Relaxed structures from a DFT study of a Si dangling bond (backed by three C) near the interface of SiO2 on the polar faces of 4H-SiC

They can include metastable forms and reference structures, such as a clean host or a free molecule. Learned potentials proposed many of the starting structures, and made any amorphous part.

A reaction's end (C91ClH8O63Si120, net moment 1 μB), relaxed in r2SCAN:
283
Lattice="11.0972 0 0 -0.4268 11.089 0 -0.8096 0.6209 25.9901" pbc="T T T"
C 4.066 4.632 0.51
C 4.933 1.632 0.639
C 3.172 7.623 0.62
C 7.961 1.04 0.728
C 0.973 5.299 0.72
C 6.159 6.862 0.695
C 8.277 9.026 0.695
C 2.318 10.558 0.749
C 10.851 0.109 0.754
C 1.887 2.381 0.751
C 10.014 3.049 0.777
C 7.034 3.888 0.772
C 9.184 6.065 0.806
C 0.184 8.287 0.794
C 5.304 9.814 0.775
Si 3.627 2.895 1.229
Si 2.755 5.851 1.164
Si 6.596 2.173 1.34
Si 5.741 5.129 1.292
Si 7.855 7.32 1.345
Si 4.878 8.083 1.326
Si 1.896 8.816 1.334
Si 7.034 10.319 1.261
Si 1.46 0.659 1.37
Si 0.606 3.577 1.374
Si 8.739 4.316 1.382
Si -0.224 6.583 1.427
Si 9.984 9.498 1.369
Si 4.034 11.04 1.353
Si 9.634 1.363 1.485
C 2.75 5.842 3.12
C 6.594 2.149 3.228
C 3.619 2.896 3.157
C 5.729 5.11 3.191
C 7.875 7.317 3.227
C 4.877 8.07 3.21
C 1.904 8.803 3.224
C 7.033 10.31 3.183
C 4.034 11.034 3.233
C 1.468 0.667 3.251
C 9.601 1.386 3.321
C 0.618 3.607 3.254
C 8.736 4.355 3.255
C -0.222 6.57 3.281
C 9.999 9.519 3.251
Si 3.183 1.176 3.849
Si 5.309 3.385 3.836
Si 2.34 4.124 3.814
Si 7.438 5.593 3.848
Si 4.447 6.339 3.817
Si 1.496 7.071 3.844
Si 6.591 8.569 3.829
Si 6.17 0.427 3.852
Si 0.21 1.894 3.912
Si 8.298 2.631 3.882
Si 10.445 4.842 3.884
Si 9.581 7.803 3.881
Si 3.605 9.305 3.857
Si 0.618 10.025 3.872
Si 8.725 10.749 3.89
C 6.167 0.416 5.746
C 5.31 3.379 5.737
C 2.341 4.125 5.728
C 7.44 5.595 5.74
C 4.451 6.342 5.723
C 1.491 7.073 5.742
C 6.588 8.564 5.73
C 3.182 1.171 5.753
C 0.199 1.897 5.788
C 8.295 2.631 5.763
C 10.441 4.849 5.764
C 9.583 7.806 5.765
C 3.604 9.302 5.753
C 0.619 10.029 5.768
C 8.722 10.754 5.772
Si 1.48 0.668 6.398
Si 9.577 1.395 6.381
Si 6.584 2.137 6.371
Si 3.61 2.892 6.38
Si 0.638 3.628 6.377
Si 8.726 4.36 6.368
Si 5.727 5.11 6.355
Si 2.759 5.843 6.378
Si -0.218 6.578 6.369
Si 7.862 7.326 6.358
Si 4.881 8.066 6.366
Si 1.905 8.797 6.385
Si 10.008 9.531 6.394
Si 7.013 10.277 6.389
Si 4.034 11.025 6.384
C 8.729 4.359 8.246
C 5.723 5.112 8.239
C -0.216 6.583 8.247
C 7.859 7.333 8.235
C 1.476 0.672 8.289
C 9.574 1.394 8.253
C 6.578 2.128 8.253
C 3.609 2.886 8.28
C 0.641 3.631 8.257
C 2.754 5.843 8.278
C 4.882 8.065 8.262
C 1.902 8.798 8.278
C 10.008 9.536 8.28
C 7.011 10.281 8.281
C 4.03 11.021 8.281
Si 6.989 3.859 8.834
Si 9.159 6.117 8.828
Si 7.871 0.919 8.911
Si 4.879 1.652 8.932
Si 1.905 2.403 8.925
Si 10.037 3.109 8.851
Si 4.029 4.609 8.914
Si 1.048 5.348 8.915
Si 6.16 6.832 8.886
Si 3.184 7.567 8.916
Si 0.193 8.302 8.904
Si 8.292 9.047 8.902
Si 5.305 9.785 8.918
Si 2.327 10.524 8.915
Si -0.668 11.269 8.905
C 10.048 3.099 10.712
C 6.98 3.85 10.684
C 9.157 6.125 10.679
C 7.873 0.925 10.822
C 1.9 2.412 10.833
C 4.031 4.609 10.82
C 1.045 5.347 10.832
C 6.158 6.831 10.783
C 3.186 7.568 10.827
C 0.186 8.298 10.799
C 8.289 9.047 10.797
C 5.304 9.785 10.822
C 2.321 10.524 10.807
C -0.673 11.279 10.796
C 4.875 1.65 10.857
Si 8.728 4.358 11.104
Si 1.465 0.678 11.413
Si 6.597 2.165 11.445
Si 5.764 5.091 11.386
Si -0.264 6.565 11.413
Si 7.872 7.302 11.392
Si 1.889 8.798 11.426
Si 10.005 9.552 11.397
Si 7.014 10.283 11.44
Si 9.582 1.43 11.453
Si 3.598 2.898 11.496
Si 0.597 3.625 11.472
Si 2.761 5.843 11.461
Si 4.896 8.062 11.465
Si 4.018 11.001 11.476
C 8.737 4.343 12.826
C 1.467 0.678 13.271
C 5.806 5.076 13.262
C -0.302 6.539 13.335
C 7.884 7.272 13.291
C 1.872 8.799 13.315
C 10.005 9.574 13.264
C 7.012 10.285 13.328
C 9.576 1.46 13.43
C 6.607 2.176 13.374
C 3.583 2.911 13.448
C 0.56 3.633 13.437
C 2.79 5.849 13.379
C 4.91 8.058 13.406
C 4.016 10.984 13.398
Si 7.618 5.43 13.797
Si 9.57 7.84 13.845
Si 8.333 2.876 13.873
Si 10.171 4.786 13.893
Si 4.566 6.3 13.935
Si 1.428 7.064 13.882
Si 0.604 10.051 13.896
Si 8.715 10.793 13.936
Si 6.163 0.433 13.967
Si 3.158 1.146 13.962
Si 0.217 1.877 14.005
Si 5.34 3.411 13.965
Si 6.648 8.535 13.97
Si 3.56 9.229 14.035
Si 2.264 4.173 14.057
C 8.653 4.367 15.141
O 9.493 8.032 15.461
O 0.659 10.211 15.544
O 6.062 0.448 15.585
O 2.954 1.025 15.593
O 5.495 3.624 15.598
O 4.86 6.178 15.555
O 6.952 8.597 15.607
O 8.697 10.568 15.576
O 0.422 1.655 15.666
O 2.129 4.383 15.683
O 3.342 8.998 15.656
H 0.459 6.728 15.865
Si 8.441 9.058 16.146
Si 1.531 0.545 16.229
H 8.617 4.394 16.226
Si 5.214 4.923 16.533
Cl -0.216 5.941 16.701
O 2.508 6.756 16.96
Si 6.221 0.757 17.15
H 10.391 1.758 17.096
Si 2.418 5.133 17.107
Si 3.101 8.258 17.094
O 7.441 1.8 17.332
O 3.922 4.623 17.45
O 4.876 1.45 17.748
O 6.318 5.264 17.664
O 8.732 8.965 17.709
O 4.554 8.188 17.779
O 1.239 11.493 17.828
O 6.081 10.415 17.875
O 10.012 1.542 17.96
O 2.091 9.078 18.067
Si 8.604 2.165 18.399
O 1.615 4.601 18.41
O 8.73 3.786 18.548
Si 5.576 9.075 18.643
O 8.912 6.496 18.772
Si 1.489 10.311 18.939
Si 8.374 8.008 18.962
O 6.766 8.073 19.065
Si 4.571 2.197 19.159
O 3.011 2.563 19.336
Si 5.884 5.026 19.254
O 5.499 3.468 19.416
Si 8.685 5.079 19.532
O 0.07 10.013 19.643
Si 1.934 3.695 19.715
H 4.834 5.928 19.713
O 8.164 1.451 19.786
O 4.843 9.537 19.99
O 0.548 3.018 20.223
O 7.208 5.207 20.176
O 2.512 10.664 20.168
O 5.006 1.139 20.292
O 9.03 8.631 20.286
O 9.801 4.88 20.677
Si 4.063 10.754 20.68
Si -0.996 9.709 20.82
O 2.482 4.62 20.959
Si 8.678 1.174 21.287
Si -0.508 3.613 21.315
O 9.283 11.011 21.325
O 9.523 2.488 21.735
O 1.065 6.691 21.761
O -0.216 9.026 22.066
O 7.359 0.928 22.217
Si 1.661 5.245 22.214
O 4.522 10.661 22.232
O 0.41 4.225 22.527
Si 0.201 7.638 22.753
Si 5.626 11.523 23.069
O 9.967 6.802 23.197
O 2.519 5.531 23.554
O 5.222 1.574 23.826
O 1.14 7.924 24.047
O 8.833 4.463 24.094
O 4.104 3.703 24.22
O 9.768 2.033 24.313
O 5.086 5.988 24.315
O 3.939 8.18 24.264
O 6.679 8.247 24.273
O 2.392 10.116 24.329
O 8.711 10.375 24.327
O 6.162 10.656 24.311
O 0.001 11.236 24.325
O 2.622 1.583 24.359
Si 9.592 5.88 24.464
Si 3.685 5.178 24.622
Si 4.075 2.206 24.744
Si 5.324 7.513 24.817
Si 2.444 8.56 24.761
Si 7.318 9.671 24.832
Si 1.501 11.318 24.896
Si 9.635 11.626 24.88
Si 8.799 3.124 25.039
O 7.446 2.143 25.319
O -0.093 5.666 25.28
O 8.55 6.767 25.347
H 0.997 3.013 25.646
H 6.255 4.499 25.667
H -0.646 8.861 25.689
H 4.461 10.445 25.673

A reaction's end (C91ClH8O63Si120, net moment 1 μB), relaxed in r2SCAN:
283
Lattice="11.0972 0 0 -0.4268 11.089 0 -0.8096 0.6209 25.9901" pbc="T T T"
C 4.058 4.637 0.499
C 4.93 1.635 0.639
C 3.168 7.626 0.622
C 7.957 1.042 0.728
C 0.968 5.302 0.72
C 6.155 6.864 0.694
C 8.274 9.027 0.697
C 2.314 10.561 0.749
C 10.847 0.112 0.756
C 1.882 2.383 0.75
C 10.009 3.053 0.778
C 7.029 3.89 0.77
C 9.179 6.067 0.807
C 0.179 8.29 0.795
C 5.3 9.816 0.775
Si 3.623 2.899 1.224
Si 2.75 5.854 1.163
Si 6.592 2.175 1.34
Si 5.735 5.131 1.287
Si 7.85 7.322 1.346
Si 4.874 8.085 1.326
Si 1.892 8.819 1.333
Si 7.03 10.322 1.262
Si 1.455 0.662 1.369
Si 0.601 3.58 1.375
Si 8.733 4.318 1.383
Si -0.23 6.586 1.427
Si 9.979 9.5 1.37
Si 4.03 11.044 1.353
Si 9.629 1.366 1.486
C 2.745 5.843 3.12
C 6.589 2.151 3.229
C 3.615 2.898 3.155
C 5.724 5.111 3.188
C 7.87 7.319 3.229
C 4.874 8.071 3.21
C 1.899 8.805 3.223
C 7.028 10.312 3.185
C 4.03 11.036 3.233
C 1.462 0.669 3.251
C 9.596 1.389 3.322
C 0.612 3.609 3.254
C 8.73 4.357 3.257
C -0.228 6.572 3.281
C 9.994 9.522 3.252
Si 3.178 1.178 3.847
Si 5.305 3.387 3.835
Si 2.333 4.125 3.813
Si 7.433 5.594 3.85
Si 4.444 6.34 3.817
Si 1.49 7.072 3.843
Si 6.587 8.571 3.831
Si 6.166 0.43 3.855
Si 0.204 1.896 3.912
Si 8.293 2.633 3.885
Si 10.439 4.844 3.885
Si 9.575 7.805 3.882
Si 3.601 9.306 3.855
Si 0.612 10.026 3.87
Si 8.72 10.753 3.892
C 3.176 1.171 5.75
C 5.307 3.38 5.738
C 2.333 4.124 5.727
C 7.436 5.595 5.744
C 4.449 6.34 5.724
C 1.484 7.073 5.741
C 6.584 8.565 5.732
C 3.601 9.303 5.749
C 6.164 0.42 5.751
C 0.192 1.897 5.788
C 8.29 2.633 5.768
C 10.434 4.85 5.766
C 9.576 7.809 5.766
C 0.613 10.029 5.765
C 8.716 10.759 5.775
Si 1.472 0.666 6.394
Si 9.572 1.4 6.388
Si 6.58 2.142 6.38
Si 3.605 2.892 6.374
Si 0.628 3.628 6.378
Si 8.721 4.361 6.374
Si 5.725 5.107 6.362
Si 2.755 5.844 6.371
Si -0.228 6.579 6.37
Si 7.858 7.326 6.363
Si 4.877 8.066 6.363
Si 1.9 8.799 6.378
Si 10.001 9.535 6.393
Si 7.008 10.278 6.392
Si 4.029 11.025 6.381
C 7.854 7.33 8.242
C 1.467 0.667 8.283
C 9.569 1.401 8.265
C 6.577 2.135 8.27
C 3.604 2.885 8.27
C 0.628 3.627 8.26
C 8.724 4.359 8.253
C 5.724 5.105 8.252
C 2.751 5.844 8.266
C -0.228 6.585 8.251
C 4.876 8.065 8.258
C 1.899 8.8 8.268
C 9.997 9.542 8.277
C 7.006 10.28 8.285
C 4.026 11.02 8.277
Si 9.145 6.104 8.844
Si 7.868 0.917 8.918
Si 4.872 1.651 8.927
Si 1.901 2.397 8.907
Si 10.021 3.118 8.876
Si 7.004 3.863 8.868
Si 4.02 4.608 8.905
Si 1.046 5.348 8.899
Si 6.151 6.832 8.885
Si 3.178 7.568 8.907
Si 0.189 8.313 8.888
Si 8.286 9.044 8.906
Si 5.299 9.784 8.917
Si 2.322 10.525 8.908
Si -0.678 11.271 8.91
C 7.009 3.856 10.74
C 9.141 6.111 10.703
C 7.87 0.918 10.825
C 4.866 1.647 10.847
C 1.901 2.399 10.801
C 10.035 3.111 10.755
C 4.016 4.606 10.807
C 1.044 5.348 10.801
C 6.143 6.827 10.777
C 3.177 7.571 10.815
C 0.185 8.317 10.771
C 8.28 9.038 10.805
C 5.296 9.781 10.823
C 2.316 10.528 10.8
C -0.687 11.281 10.808
Si 8.747 4.368 11.25
Si 1.458 0.677 11.407
Si 6.587 2.149 11.438
Si 0.624 3.616 11.438
Si 5.743 5.09 11.378
Si 2.749 5.849 11.446
Si -0.262 6.586 11.352
Si 7.849 7.291 11.402
Si 1.886 8.808 11.414
Si 9.997 9.547 11.403
Si 7.006 10.277 11.444
Si 9.568 1.433 11.477
Si 3.585 2.893 11.476
Si 4.885 8.057 11.463
Si 4.011 10.997 11.478
C 8.799 4.374 13.031
C 5.755 5.064 13.233
C -0.276 6.589 13.214
C 1.454 0.681 13.264
C 6.577 2.147 13.336
C 7.84 7.254 13.3
C 1.87 8.811 13.302
C 9.992 9.556 13.277
C 7 10.279 13.33
C 3.569 2.905 13.422
C 0.629 3.618 13.358
C 2.756 5.875 13.375
C 4.894 8.043 13.405
C 4.003 10.971 13.406
C 9.554 1.465 13.478
Si 10.402 4.862 13.828
Si 1.392 7.103 13.845
Si 9.54 7.809 13.835
Si 8.245 2.848 13.94
Si 5.313 3.383 13.922
Si 7.514 5.423 13.854
Si 4.533 6.285 13.931
Si 0.594 10.056 13.895
Si 8.706 10.779 13.947
Si 6.147 0.421 13.97
Si 3.149 1.144 13.953
Si 0.217 1.892 14.001
Si 2.278 4.184 14.044
Si 6.619 8.534 13.973
Si 3.55 9.206 14.048
C 7.881 4.181 15.279
H 10.286 4.882 15.303
O 9.344 7.922 15.45
O 0.651 10.258 15.534
O 6.065 0.453 15.593
O 2.968 1.041 15.588
O 5.396 3.518 15.561
O 4.795 6.08 15.553
O 6.876 8.617 15.617
O 8.69 10.527 15.578
O 0.451 1.704 15.665
O 2.093 4.468 15.669
O 3.356 8.888 15.659
Cl 0.808 7.264 15.81
Si 8.387 9.026 16.141
Si 1.544 0.572 16.23
H 7.967 4.235 16.353
Si 5.18 4.813 16.512
H 10.418 1.772 17.104
Si 2.491 5.063 17.144
Si 6.25 0.774 17.157
Si 3.169 8.214 17.152
O 7.455 1.837 17.311
O 2.802 6.639 17.337
O 3.924 4.374 17.433
O 6.268 5.226 17.634
O 8.753 8.965 17.691
O 4.906 1.438 17.79
O 4.645 8.308 17.771
O 1.269 11.489 17.824
O 10.02 1.518 17.949
O 6.198 10.465 17.901
O 2.128 9.062 18.073
O 1.524 4.529 18.328
Si 8.621 2.165 18.383
O 8.761 3.787 18.5
O 8.987 6.486 18.682
Si 5.67 9.131 18.667
Si 8.433 7.991 18.938
Si 1.526 10.301 18.931
O 6.828 8.084 19.083
Si 4.572 2.213 19.183
Si 5.889 5.029 19.241
O 3.003 2.571 19.337
O 5.508 3.478 19.462
Si 8.724 5.086 19.47
O 0.109 10.021 19.648
Si 1.889 3.679 19.675
H 4.84 5.939 19.69
O 8.164 1.472 19.774
O 4.944 9.597 20.015
O 7.244 5.248 20.103
O 0.525 2.986 20.213
O 2.554 10.643 20.157
O 4.988 1.177 20.343
O 9.114 8.579 20.264
O 9.805 4.871 20.645
Si 4.091 10.77 20.695
Si -0.968 9.706 20.81
O 2.429 4.652 20.886
Si 8.674 1.168 21.272
Si -0.519 3.604 21.303
O 9.268 10.993 21.284
O 9.518 2.478 21.737
O 1.049 6.708 21.752
O -0.208 9.05 22.084
O 7.36 0.916 22.208
Si 1.647 5.257 22.177
O 4.518 10.661 22.256
O 0.404 4.229 22.504
Si 0.196 7.65 22.757
Si 5.63 11.528 23.075
O 9.962 6.812 23.199
O 2.529 5.524 23.509
O 5.232 1.586 23.828
O 8.831 4.468 24.093
O 1.14 7.914 24.052
O 4.1 3.705 24.218
O 9.765 2.038 24.316
O 5.081 5.992 24.308
O 3.934 8.183 24.265
O 6.674 8.254 24.272
O 2.383 10.115 24.329
O 8.711 10.377 24.328
O 6.166 10.667 24.322
O -0.001 11.246 24.326
O 2.627 1.582 24.357
Si 9.587 5.886 24.464
Si 3.676 5.182 24.603
Si 4.077 2.209 24.743
Si 5.32 7.516 24.815
Si 2.44 8.561 24.763
Si 7.318 9.674 24.835
Si 1.499 11.321 24.896
Si 9.631 11.63 24.881
Si 8.796 3.129 25.04
O 7.444 2.147 25.32
O -0.098 5.668 25.28
O 8.544 6.77 25.348
H 0.992 3.016 25.645
H 6.25 4.496 25.666
H -0.653 8.864 25.689
H 4.458 10.446 25.673

A reaction's end (C91ClH8O63Si120, net moment 1 μB), relaxed in HSE06:
283
Lattice="11.0972 0 0 -0.4268 11.089 0 -0.8096 0.6209 25.9901" pbc="T T T"
C 4.066 4.631 0.524
C 3.17 7.622 0.636
C 7.966 1.046 0.74
C 4.938 1.632 0.655
C 0.972 5.298 0.731
C 6.157 6.862 0.713
C 8.275 9.03 0.71
C 10.853 0.112 0.775
C 1.89 2.38 0.77
C 10.017 3.05 0.799
C 7.035 3.889 0.788
C 9.186 6.066 0.812
C 0.184 8.288 0.812
C 5.307 9.815 0.788
C 2.32 10.559 0.768
Si 3.631 2.894 1.245
Si 2.754 5.85 1.181
Si 5.74 5.128 1.307
Si 4.877 8.085 1.34
Si 7.036 10.326 1.279
Si 1.462 0.66 1.39
Si 6.599 2.174 1.36
Si 0.61 3.577 1.394
Si 8.74 4.318 1.399
Si -0.224 6.583 1.444
Si 7.856 7.321 1.356
Si 1.896 8.817 1.351
Si 9.983 9.498 1.385
Si 4.037 11.041 1.369
Si 9.635 1.363 1.507
C 2.751 5.841 3.129
C 6.595 2.149 3.242
C 3.622 2.895 3.168
C 5.729 5.11 3.202
C 7.877 7.318 3.236
C 4.878 8.071 3.221
C 1.906 8.803 3.236
C 7.035 10.311 3.195
C 4.036 11.034 3.245
C 1.47 0.666 3.266
C 9.604 1.386 3.339
C 0.621 3.607 3.269
C 8.737 4.356 3.268
C -0.221 6.57 3.294
C 10 9.519 3.263
Si 5.311 3.385 3.846
Si 2.343 4.124 3.824
Si 4.448 6.34 3.826
Si 6.592 8.57 3.837
Si 6.172 0.426 3.863
Si 3.186 1.176 3.86
Si 0.212 1.893 3.925
Si 8.3 2.631 3.893
Si 10.447 4.842 3.895
Si 7.439 5.593 3.857
Si 1.498 7.07 3.854
Si 9.582 7.802 3.891
Si 3.607 9.305 3.867
Si 0.619 10.024 3.883
Si 8.727 10.748 3.902
C 5.312 3.378 5.742
C 2.344 4.124 5.732
C 7.442 5.594 5.745
C 4.452 6.341 5.726
C 1.494 7.071 5.746
C 6.589 8.563 5.733
C 6.169 0.414 5.752
C 3.184 1.17 5.758
C 0.202 1.895 5.796
C 8.297 2.63 5.77
C 10.444 4.848 5.771
C 9.585 7.805 5.77
C 3.606 9.301 5.758
C 0.621 10.027 5.775
C 8.724 10.752 5.779
Si 1.482 0.666 6.403
Si 9.579 1.393 6.383
Si 6.585 2.135 6.373
Si 3.612 2.89 6.383
Si 0.641 3.628 6.38
Si 8.728 4.36 6.371
Si 5.729 5.109 6.356
Si 2.761 5.842 6.381
Si -0.215 6.577 6.371
Si 7.864 7.326 6.36
Si 4.883 8.065 6.368
Si 1.907 8.796 6.389
Si 10.011 9.529 6.399
Si 7.014 10.275 6.393
Si 4.036 11.023 6.387
C 8.731 4.357 8.246
C 5.724 5.111 8.235
C -0.212 6.581 8.245
C 7.861 7.332 8.232
C 1.478 0.669 8.289
C 9.576 1.39 8.252
C 6.579 2.124 8.251
C 3.611 2.883 8.278
C 0.645 3.629 8.255
C 2.756 5.84 8.277
C 4.884 8.063 8.26
C 1.905 8.795 8.278
C 10.011 9.533 8.281
C 7.013 10.278 8.281
C 4.032 11.019 8.28
Si 10.041 3.104 8.844
Si 6.99 3.856 8.825
Si 9.163 6.117 8.822
Si 7.873 0.917 8.908
Si 4.88 1.65 8.93
Si 1.907 2.401 8.922
Si 4.032 4.606 8.908
Si 1.05 5.346 8.913
Si 6.162 6.83 8.881
Si 3.186 7.564 8.914
Si 0.196 8.299 8.903
Si 8.295 9.045 8.899
Si 5.306 9.783 8.915
Si 2.33 10.521 8.913
Si -0.665 11.265 8.903
C 10.053 3.092 10.701
C 6.981 3.845 10.67
C 9.163 6.124 10.668
C 7.875 0.922 10.813
C 1.903 2.409 10.827
C 4.034 4.604 10.806
C 1.048 5.342 10.823
C 6.162 6.829 10.774
C 3.189 7.565 10.817
C 0.19 8.293 10.794
C 8.292 9.044 10.791
C 5.306 9.783 10.815
C 2.324 10.522 10.799
C -0.671 11.274 10.791
C 4.875 1.647 10.85
Si 8.732 4.355 11.075
Si 1.468 0.674 11.402
Si 9.584 1.426 11.443
Si 6.599 2.162 11.432
Si 5.766 5.088 11.368
Si 2.764 5.839 11.449
Si -0.257 6.561 11.411
Si 7.877 7.297 11.381
Si 1.893 8.793 11.419
Si 10.009 9.544 11.39
Si 7.016 10.28 11.428
Si 3.599 2.898 11.487
Si 0.599 3.623 11.463
Si 4.897 8.059 11.453
Si 4.019 10.998 11.468
C 8.739 4.337 12.793
C 5.81 5.072 13.24
C 1.468 0.675 13.259
C 2.799 5.84 13.35
C -0.293 6.529 13.326
C 7.89 7.264 13.277
C 1.877 8.796 13.297
C 10.009 9.563 13.257
C 7.014 10.28 13.315
C 9.576 1.454 13.413
C 6.608 2.171 13.355
C 3.582 2.911 13.441
C 0.559 3.63 13.423
C 4.912 8.055 13.389
C 4.017 10.982 13.388
Si 8.333 2.872 13.839
Si 7.619 5.421 13.765
Si 9.581 7.823 13.839
Si 3.156 1.144 13.948
Si 5.343 3.411 13.942
Si 10.166 4.783 13.86
Si 4.566 6.295 13.905
Si 1.441 7.056 13.89
Si 6.652 8.528 13.946
Si 0.611 10.044 13.881
Si 8.719 10.783 13.917
Si 6.164 0.431 13.951
Si 0.217 1.873 13.988
Si 2.262 4.18 14.043
Si 3.558 9.225 14.019
C 8.643 4.355 15.096
O 4.859 6.178 15.525
O 9.492 8.006 15.457
O 0.66 10.211 15.525
O 6.07 0.459 15.571
O 2.946 1.026 15.578
O 0.417 1.65 15.649
O 5.508 3.63 15.572
O 6.954 8.59 15.583
O 3.348 9.002 15.642
O 8.701 10.552 15.556
O 2.099 4.416 15.67
Si 8.442 9.044 16.114
Si 1.524 0.542 16.207
H 8.605 4.371 16.179
Si 5.217 4.926 16.498
Cl -0.233 5.787 16.638
O 2.497 6.77 16.955
Si 6.218 0.759 17.134
H 10.396 1.799 17.085
Si 2.429 5.157 17.09
Si 3.086 8.267 17.074
O 7.45 1.781 17.332
O 3.927 4.624 17.412
H 10.025 6.223 17.549
O 6.309 5.275 17.639
O 4.886 1.471 17.736
O 8.726 8.942 17.682
O 4.533 8.203 17.78
O 1.227 11.488 17.808
O 6.063 10.418 17.862
O 10.025 1.595 17.952
O 2.081 9.084 18.052
Si 8.601 2.164 18.396
O 1.651 4.647 18.415
O 8.677 3.787 18.56
Si 5.561 9.084 18.634
O 8.926 6.489 18.744
Si 8.359 8.02 18.947
Si 1.488 10.316 18.923
Si 4.573 2.214 19.144
O 6.758 8.081 19.053
Si 5.855 5.046 19.22
O 3.015 2.585 19.324
O 5.498 3.487 19.408
Si 8.65 5.067 19.543
O 0.08 10.014 19.65
Si 1.948 3.723 19.707
H 4.797 5.942 19.672
O 8.185 1.443 19.783
O 4.856 9.552 19.992
O 7.174 5.271 20.149
O 2.521 10.671 20.143
O 0.55 3.06 20.195
O 5.001 1.153 20.274
O 9.044 8.614 20.26
O 9.758 4.865 20.685
Si 4.065 10.771 20.667
Si -0.99 9.695 20.815
O 2.494 4.624 20.965
Si 8.688 1.162 21.284
Si -0.504 3.613 21.303
O 9.27 10.982 21.319
O 9.557 2.462 21.725
O 1.07 6.682 21.775
O -0.227 9 22.06
O 7.364 0.937 22.21
Si 1.67 5.238 22.22
O 4.523 10.69 22.219
O 0.412 4.222 22.51
Si 0.206 7.626 22.766
Si 5.632 11.534 23.065
O 9.979 6.789 23.221
O 2.519 5.508 23.566
O 5.231 1.577 23.837
O 8.836 4.46 24.124
O 1.148 7.925 24.05
O 4.117 3.702 24.241
O 9.757 2.03 24.334
O 5.078 5.994 24.331
O 3.937 8.186 24.285
O 6.676 8.25 24.301
O 2.383 10.117 24.349
O 6.17 10.655 24.296
O 0.003 11.252 24.349
O 2.634 1.58 24.379
O 8.714 10.377 24.355
Si 9.595 5.876 24.491
Si 3.686 5.173 24.639
Si 4.085 2.204 24.76
Si 5.319 7.516 24.838
Si 2.443 8.563 24.779
Si 7.316 9.676 24.847
Si 1.502 11.323 24.918
Si 9.635 11.629 24.905
Si 8.8 3.121 25.068
O -0.096 5.669 25.31
O 7.45 2.144 25.355
O 8.555 6.761 25.369
H 1 3.009 25.666
H 6.255 4.5 25.684
H -0.645 8.864 25.708
H 4.468 10.447 25.686
